Relaxed structures: P-1 Mg2V2O7(001) on P42/nmc HfO2(001)

3 cells of Mg2V2O7(001) on 6 of HfO2(001), with [1-10] along [120]; the film is strained by +2.3% and −5.0% in the plane and +1.0% along its normal. The learned potential PET-MAD placed the film on the substrate, for up to three pairs of terminations. DFT then relaxed up to 6 Å on each side of the interface, with the rest of the substrate held and the rest of the film rigid, and the same atoms of each slab alone.

The interface (42 Hf, 24 Mg, 168 O and 24 V atoms), relaxed in r2SCAN+rVV10:
258
Lattice="3.5642 7.1284 0 -7.1284 7.1284 0 0 0 51.84" pbc="T T F"
O -1.809 3.572 6.74
O 1.755 3.572 6.74
O -5.373 7.136 6.74
O -1.809 7.136 6.74
O 1.755 7.136 6.74
O -1.809 10.7 6.74
Hf -1.805 5.354 7.684
Hf 1.76 5.354 7.684
Hf -5.369 8.918 7.684
Hf -1.805 8.918 7.684
Hf 1.76 8.918 7.684
Hf -1.805 12.482 7.684
O -0.022 1.791 8.618
O -3.586 5.355 8.618
O -0.022 5.355 8.618
O -3.586 8.92 8.618
O -0.022 8.92 8.618
O -3.586 12.484 8.618
O -1.803 3.571 9.349
O 1.761 3.571 9.349
O -5.367 7.135 9.349
O -1.803 7.135 9.349
O 1.761 7.135 9.349
O -1.803 10.699 9.349
Hf -0.024 3.565 10.322
Hf -3.588 7.129 10.322
Hf -0.024 7.129 10.322
Hf 3.541 7.129 10.322
Hf -3.588 10.693 10.322
Hf -0.024 10.693 10.322
O -0.004 1.783 11.321
O -3.569 5.347 11.321
O -0.004 5.347 11.321
O -3.569 8.911 11.321
O -0.004 8.911 11.321
O -3.569 12.476 11.321
O -1.78 3.564 11.919
O -5.345 7.129 11.919
O -1.78 7.129 11.919
O 1.784 7.129 11.919
O -5.345 10.693 11.919
O -1.78 10.693 11.919
Hf -1.782 1.782 12.932
Hf -5.346 5.346 12.932
Hf -1.782 5.346 12.932
Hf 1.782 5.346 12.932
Hf -5.346 8.911 12.932
Hf -1.782 8.911 12.932
O 0 1.782 13.971
O -3.564 5.346 13.971
O 0 5.346 13.971
O -3.564 8.911 13.971
O 0 8.911 13.971
O -3.564 12.475 13.971
O -1.782 3.564 14.47
O 1.782 3.564 14.47
O -5.346 7.128 14.47
O -1.782 7.128 14.47
O 1.782 7.128 14.47
O -1.782 10.693 14.47
Hf 0 0 15.508
Hf -3.564 3.564 15.508
Hf 0 3.564 15.508
Hf -3.564 7.128 15.508
Hf 0 7.128 15.508
Hf -3.564 10.693 15.508
O 0 1.782 16.547
O -3.564 5.346 16.547
O 0 5.346 16.547
O -3.564 8.911 16.547
O 0 8.911 16.547
O -3.564 12.475 16.547
O -1.782 3.564 17.046
O 1.782 3.564 17.046
O -5.346 7.128 17.046
O -1.782 7.128 17.046
O 1.782 7.128 17.046
O -1.782 10.693 17.046
Hf -1.782 1.782 18.085
Hf -5.346 5.346 18.085
Hf -1.782 5.346 18.085
Hf 1.782 5.346 18.085
Hf -5.346 8.911 18.085
Hf -1.782 8.911 18.085
O 0.014 8.692 18.974
O -0.01 2.045 19.079
O 0.003 5.413 19.07
O -3.603 5.481 19.136
O -3.585 8.984 19.115
O -3.504 12.453 19.153
O 1.886 7.119 19.648
O -1.706 10.649 19.619
O -1.899 3.659 19.676
O -1.831 7.208 19.674
O 1.778 3.712 19.774
O -5.458 7.321 19.837
Hf 0.046 7.164 20.547
Hf -3.486 10.745 20.625
Hf -0.05 3.628 20.663
Hf -3.561 7.3 20.681
Hf -3.612 3.803 20.781
Hf 3.49 7.082 20.902
O 0.022 8.97 21.403
O -0.534 5.457 21.504
O -4.094 5.595 21.648
O -0.285 1.854 21.709
O -3.823 9.06 21.684
O -3.8 12.371 21.809
O 1.608 7.041 22.309
O -1.87 10.702 22.312
O -2.144 3.716 22.433
O -2.125 7.318 22.464
O 1.157 3.749 22.56
O -6.085 7.135 22.849
Hf 1.177 8.942 23.111
Hf -1.602 5.498 23.297
Hf -5.311 5.375 23.412
Hf -2.446 9.057 23.42
Hf 0.921 1.961 23.52
Hf 1.898 5.361 23.545
O -0.481 9.087 24.026
O -3.455 5.611 24.138
O 0.108 5.884 24.198
O -4.383 8.835 24.192
O -3.458 11.569 24.424
O -0.874 1.711 24.508
O 1.069 3.429 25.259
O -1.656 4.33 25.322
O 2.525 6.343 25.535
O -5.309 5.804 25.619
O -2.427 8.983 25.584
Mg -4.222 9.879 25.874
Mg -3.369 5.28 26.067
V -0.325 3.834 26.219
Mg 1.887 8.11 26.256
V -3.279 12.696 26.315
O -0.073 7.893 26.454
V -1.665 8.073 26.783
O -0.847 2.572 27.245
O -2.435 6.603 27.22
O -3.652 11.281 27.201
O -3.716 3.815 27.321
O 0.168 5.11 27.285
O -4.829 8.627 27.305
O -2.922 13.611 27.874
O 1.798 7.33 28.168
O -1.891 8.956 28.307
V 0.813 6.065 28.641
V -5.514 7.85 28.575
V -0.749 10.294 28.709
Mg -1.172 2.194 29.266
Mg -3.514 11.916 29.263
Mg -2.385 7.13 29.389
O 0.754 1.847 29.538
O 1.673 4.993 29.622
O -0.444 6.709 29.569
O -4.323 7.212 29.588
O -1.601 11.461 29.58
O 0.482 9.667 29.668
O -3.926 10.284 30.629
O -2.752 5.548 30.668
O 1.979 7.937 30.734
O -0.664 3.781 30.762
O -3.038 13.29 30.768
O -1.832 8.496 30.869
Mg 1.278 3.264 31.063
Mg -4.663 5.64 31.063
Mg 0.09 8.016 31.063
V -1.562 4.904 31.674
V 3.191 7.28 31.674
V -2.75 9.656 31.674
O 0.615 1.517 32.343
O -0.573 6.269 32.343
O -1.762 11.021 32.343
O -2.236 4.14 32.967
O 2.517 6.516 32.967
O -3.424 8.892 32.967
O 1.442 3.787 33.05
O -4.498 6.163 33.05
O 0.254 8.539 33.05
V 0.88 2.378 33.902
V -0.308 7.131 33.902
V -1.496 11.883 33.902
Mg -2.524 2.742 34.327
Mg 2.228 5.118 34.327
Mg -3.712 7.494 34.327
O -0.6 2.567 34.601
O -1.788 7.319 34.601
O -2.976 12.071 34.601
O 0.492 5.907 34.912
O -5.448 8.283 34.912
O -0.696 10.659 34.912
O 1.614 3.561 35.599
O -4.326 5.937 35.599
O 0.426 8.313 35.599
O -2.048 4.521 35.906
O 2.705 6.897 35.906
O -3.236 9.273 35.906
Mg -0.122 4.349 36.181
Mg -6.062 6.725 36.181
Mg -1.31 9.101 36.181
V -3.526 4.712 36.609
V 1.226 7.088 36.609
V -4.714 9.464 36.609
O -0.411 2.953 37.543
O 0.66 5.681 37.46
O -1.599 7.706 37.543
O -5.28 8.057 37.46
O -0.528 10.433 37.46
O -2.787 12.458 37.543
O -3.252 5.572 38.165
O 1.5 7.948 38.165
O -4.44 10.324 38.165
V -1.086 2.19 38.836
V -2.274 6.942 38.836
V -3.462 11.695 38.836
Mg 0.826 6.202 39.45
Mg -5.114 8.578 39.45
Mg -0.362 10.954 39.45
O -2.043 3.286 39.706
O 2.709 5.663 39.706
O -3.231 8.039 39.706
O 0.085 1.585 39.878
O -1.103 6.337 39.878
O -2.291 11.089 39.878
O 0.449 4.59 40.785
O -5.492 6.966 40.785
O -0.739 9.342 40.785
O -3.384 5.167 40.937
O 1.368 7.543 40.937
O -4.572 9.919 40.937
Mg -1.479 4.649 41.228
Mg 3.273 7.025 41.228
Mg -2.667 9.401 41.228
V 1.685 3.986 41.769
V -4.256 6.362 41.769
V 0.497 8.738 41.769
O -1.999 2.909 42.407
O -3.187 7.661 42.407
O -4.376 12.414 42.407
O 0.97 3.301 43.064
O -4.97 5.677 43.064
O -0.218 8.053 43.064
O -0.242 0.457 43.429
O -1.43 5.209 43.429
O -2.618 9.962 43.429
V -1.979 3.698 44.044
V 2.773 6.074 44.044
V -3.167 8.45 44.044
Mg 0.622 1.932 44.369
Mg -0.566 6.684 44.369
Mg -1.754 11.436 44.369
O -3.482 3.799 44.755
O 1.27 6.175 44.755
O -4.67 8.552 44.755
O -0.912 2.945 45.076
O -2.1 7.698 45.076
O -3.288 12.45 45.076

The strained slab of P-1 Mg2V2O7(001) alone (24 Mg, 84 O and 24 V atoms), relaxed in r2SCAN+rVV10:
132
Lattice="3.5642 7.1284 0 -7.1284 7.1284 0 0 0 33.6" pbc="T T F"
O -1.732 4.146 6.975
O 3.021 6.522 6.975
O -2.92 8.898 6.975
O 0.833 3.285 7.304
O -5.108 5.661 7.304
O -0.356 8.037 7.304
Mg -3.267 5.161 7.678
Mg 1.486 7.537 7.678
Mg -4.455 9.913 7.678
V -0.672 3.39 8.014
V -1.86 8.143 8.014
V -3.048 12.895 8.014
O -1.225 1.878 8.635
O -2.413 6.63 8.635
O -3.601 11.383 8.635
O -3.613 3.792 8.986
O 1.14 6.169 8.986
O -4.801 8.545 8.986
O -0.644 4.186 9.646
O -1.832 8.938 9.646
O -3.02 13.691 9.646
V 0.422 5.489 10.285
V -5.519 7.865 10.285
V -0.766 10.241 10.285
Mg -1.17 2.44 10.831
Mg -2.358 7.192 10.831
Mg -3.546 11.944 10.832
O 0.741 1.932 11.118
O -0.447 6.685 11.118
O -1.635 11.437 11.119
O 1.652 4.877 11.27
O -4.288 7.253 11.27
O 0.464 9.63 11.27
O -2.728 5.522 12.18
O 2.024 7.898 12.18
O -3.916 10.274 12.18
O -0.632 3.786 12.349
O -1.821 8.538 12.349
O -3.009 13.29 12.349
Mg 1.291 3.275 12.607
Mg -4.649 5.652 12.607
Mg 0.103 8.028 12.607
V -1.548 4.915 13.217
V 3.204 7.292 13.217
V -2.736 9.668 13.217
O 0.628 1.528 13.887
O -0.56 6.28 13.887
O -1.748 11.033 13.887
O -2.222 4.151 14.51
O 2.53 6.528 14.51
O -3.41 8.904 14.51
O 1.456 3.798 14.593
O -4.485 6.175 14.593
O 0.268 8.551 14.593
V 0.894 2.39 15.445
V -0.294 7.142 15.445
V -1.482 11.894 15.445
Mg -2.511 2.753 15.87
Mg 2.242 5.129 15.87
Mg -3.699 7.505 15.87
O -0.586 2.578 16.145
O -1.775 7.33 16.145
O -2.963 12.082 16.145
O 0.505 5.918 16.456
O -5.435 8.294 16.456
O -0.683 10.67 16.456
O 1.628 3.572 17.143
O -4.313 5.948 17.143
O 0.439 8.324 17.143
O -2.034 4.532 17.45
O 2.718 6.908 17.45
O -3.222 9.284 17.45
Mg -0.108 4.36 17.724
Mg -6.049 6.736 17.724
Mg -1.297 9.113 17.724
V -3.513 4.723 18.153
V 1.24 7.099 18.153
V -4.701 9.475 18.153
O 0.674 5.692 19.004
O -5.267 8.069 19.004
O -0.514 10.445 19.004
O -0.398 2.965 19.087
O -1.586 7.717 19.087
O -2.774 12.469 19.087
O -3.238 5.583 19.709
O 1.514 7.959 19.709
O -4.427 10.335 19.709
V -1.073 2.201 20.38
V -2.261 6.954 20.38
V -3.449 11.706 20.38
Mg 0.84 6.214 20.993
Mg -5.101 8.59 20.993
Mg -0.349 10.966 20.993
O -2.03 3.298 21.25
O 2.722 5.674 21.25
O -3.218 8.05 21.25
O 0.098 1.596 21.421
O -1.09 6.349 21.421
O -2.278 11.101 21.421
O 0.462 4.601 22.329
O -5.478 6.977 22.329
O -0.726 9.353 22.329
O -3.371 5.178 22.481
O 1.381 7.554 22.481
O -4.559 9.93 22.481
Mg -1.466 4.66 22.771
Mg 3.286 7.036 22.771
Mg -2.654 9.412 22.771
V 1.698 3.997 23.312
V -4.242 6.373 23.312
V 0.51 8.75 23.312
O -1.986 2.921 23.95
O -3.174 7.673 23.95
O -4.362 12.425 23.95
O 0.984 3.312 24.608
O -4.957 5.688 24.608
O -0.205 8.064 24.608
O -0.228 0.468 24.973
O -1.416 5.221 24.973
O -2.604 9.973 24.973
V -1.966 3.709 25.588
V 2.787 6.086 25.588
V -3.154 8.462 25.588
Mg 0.636 1.943 25.912
Mg -0.552 6.695 25.912
Mg -1.741 11.448 25.912
O -3.469 3.811 26.299
O 1.283 6.187 26.299
O -4.657 8.563 26.299
O -0.899 2.957 26.619
O -2.087 7.709 26.619
O -3.275 12.461 26.619
